Relaxed structures: Fm-3m K2O(111) on Fm-3m Li2Te(111)

1 cell of K2O(111) on 1 of Li2Te(111), with [1-10] along [10-1]; the film is strained by +2.4% and +2.4% in the plane and −2.2% along its normal. The learned potential PET-MAD placed the film on the substrate, for up to three pairs of terminations. DFT then relaxed up to 6 Å on each side of the interface, with the rest of the substrate held and the rest of the film rigid, and the same atoms of each slab alone.

The interface (10 K, 10 Li, 5 O and 5 Te atoms), relaxed in r2SCAN+rVV10:
30
Lattice="4.5849 0 0 -2.2925 3.9706 0 0 0 48" pbc="T T F"
Li 2.299 1.326 7.053
Te 0.005 2.649 7.721
Li 0.007 0.005 8.687
Li -0.001 2.646 10.532
Te 0 0 11.47
Li 2.292 1.323 12.406
Li 0 0 14.278
Te 2.292 1.323 15.213
Li 0 2.647 16.149
Li 2.292 1.323 18.021
Te -0.001 2.647 18.935
Li 4.583 0.001 19.902
Li -0.001 2.647 21.691
Te 4.583 0.001 22.709
Li 2.291 1.324 23.947
K -0.002 2.648 25.071
O 2.291 1.324 25.804
K 2.293 3.969 26.583
K 2.291 1.325 28.456
O 4.584 0.001 29.292
K -0.001 2.647 30.174
K 4.584 0 31.978
O -0.001 2.647 32.863
K 2.291 1.324 33.75
K -0.001 2.647 35.553
O 2.293 1.321 36.424
K 2.288 3.967 37.297
K 2.293 1.319 39.109
O 2.287 3.962 39.982
K 0 2.638 40.989

The strained slab of Fm-3m K2O(111) alone (10 K and 5 O atoms), relaxed in r2SCAN+rVV10:
15
Lattice="4.5849 0 0 -2.2925 3.9706 0 0 0 30.24" pbc="T T F"
K 0 2.647 7.046
O 2.292 1.322 7.999
K 2.292 3.969 8.865
K 2.291 1.322 10.678
O 2.291 3.969 11.553
K -0.002 2.645 12.43
K 2.291 3.969 14.233
O -0.002 2.644 15.118
K 2.291 1.321 16.005
K -0.002 2.645 17.808
O 2.292 1.318 18.679
K 2.288 3.965 19.552
K 2.293 1.317 21.365
O 2.287 3.96 22.237
K 0 2.636 23.244
